Relaxed crystal structures

ZnGeF6 (R-3), relaxed in r2SCAN+rVV10:
{"group": "R-3", "cell": {"a": 4.863, "c": 13.293}, "sites": [["Zn", "3a", 0, 0, 0], ["Ge", "3b", 0, 0, 0.5], ["F", "18f", 0.3152, 0.3561, 0.0883]]}

PbZnF6 (R-3), relaxed in r2SCAN+rVV10:
{"group": "R-3", "cell": {"a": 5.05, "c": 14.358}, "sites": [["Zn", "3a", 0, 0, 0], ["Pb", "3b", 0, 0, 0.5], ["F", "18f", 0.3181, 0.3251, 0.0822]]}

ZnNiF6 (R-3), relaxed in r2SCAN+rVV10:
{"group": "R-3", "cell": {"a": 4.764, "c": 13.086}, "sites": [["Zn", "3a", 0, 0, 0], ["Ni", "3b", 0, 0, 0.5], ["F", "18f", 0.3253, 0.3585, 0.0878]]}

Zn2Ni(BF4)2F6 (P-3), relaxed in r2SCAN+rVV10:
{"group": "P-3", "cell": {"a": 4.735, "c": 10.925}, "sites": [["Ni", "1a", 0, 0, 0], ["Zn", "2d", "1/3", "2/3", 0.2015], ["B", "2d", "2/3", "1/3", 0.3566], ["F", "6g", 0.3018, 0.3084, 0.0949], ["F", "6g", 0.6476, 0.6035, 0.3075], ["F", "2d", "2/3", "1/3", 0.4786]]}

BiZnF7 (Imma), relaxed in r2SCAN+rVV10:
{"group": "Imma", "cell": {"a": 7.282, "b": 11.578, "c": 6.633}, "sites": [["Zn", "4c", 0.25, 0.25, 0.25], ["Bi", "4b", 0, 0, 0.5], ["F", "4e", 0, 0.25, 0.1717], ["F", "8h", 0, 0.4746, 0.7926], ["F", "16j", 0.1958, 0.3761, 0.4673]]}

Zn2NiAl2F14 (P-3), relaxed in r2SCAN+rVV10:
{"group": "P-3", "cell": {"a": 4.875, "c": 11.348}, "sites": [["Ni", "1a", 0, 0, 0], ["Zn", "2d", "1/3", "2/3", 0.1876], ["Al", "2d", "2/3", "1/3", 0.3568], ["F", "6g", 0.2937, 0.3055, 0.09], ["F", "6g", 0.6478, 0.6403, 0.2939], ["F", "2d", "2/3", "1/3", 0.5018]]}

Zn2Ni(BF4)2F6 (R-3), relaxed in r2SCAN+rVV10:
{"group": "R-3", "cell": {"a": 4.757, "c": 32.432}, "sites": [["Ni", "3a", 0, 0, 0], ["Zn", "6c", 0, 0, 0.4006], ["B", "6c", 0, 0, 0.787], ["F", "18f", 0.3005, 0.3071, 0.0319], ["F", "18f", 0.6353, 0.5952, 0.1038], ["F", "6c", 0, 0, 0.8281]]}

Zn2Ni(BF4)2F6 (R-3), relaxed in r2SCAN+rVV10:
{"group": "R-3", "cell": {"a": 4.661, "c": 33.22}, "sites": [["Ni", "3a", 0, 0, 0], ["Zn", "6c", 0, 0, 0.4004], ["B", "6c", 0, 0, 0.12], ["F", "18f", 0.311, 0.3094, 0.0313], ["F", "18f", 0.0195, 0.2941, 0.1038], ["F", "6c", 0, 0, 0.16]]}
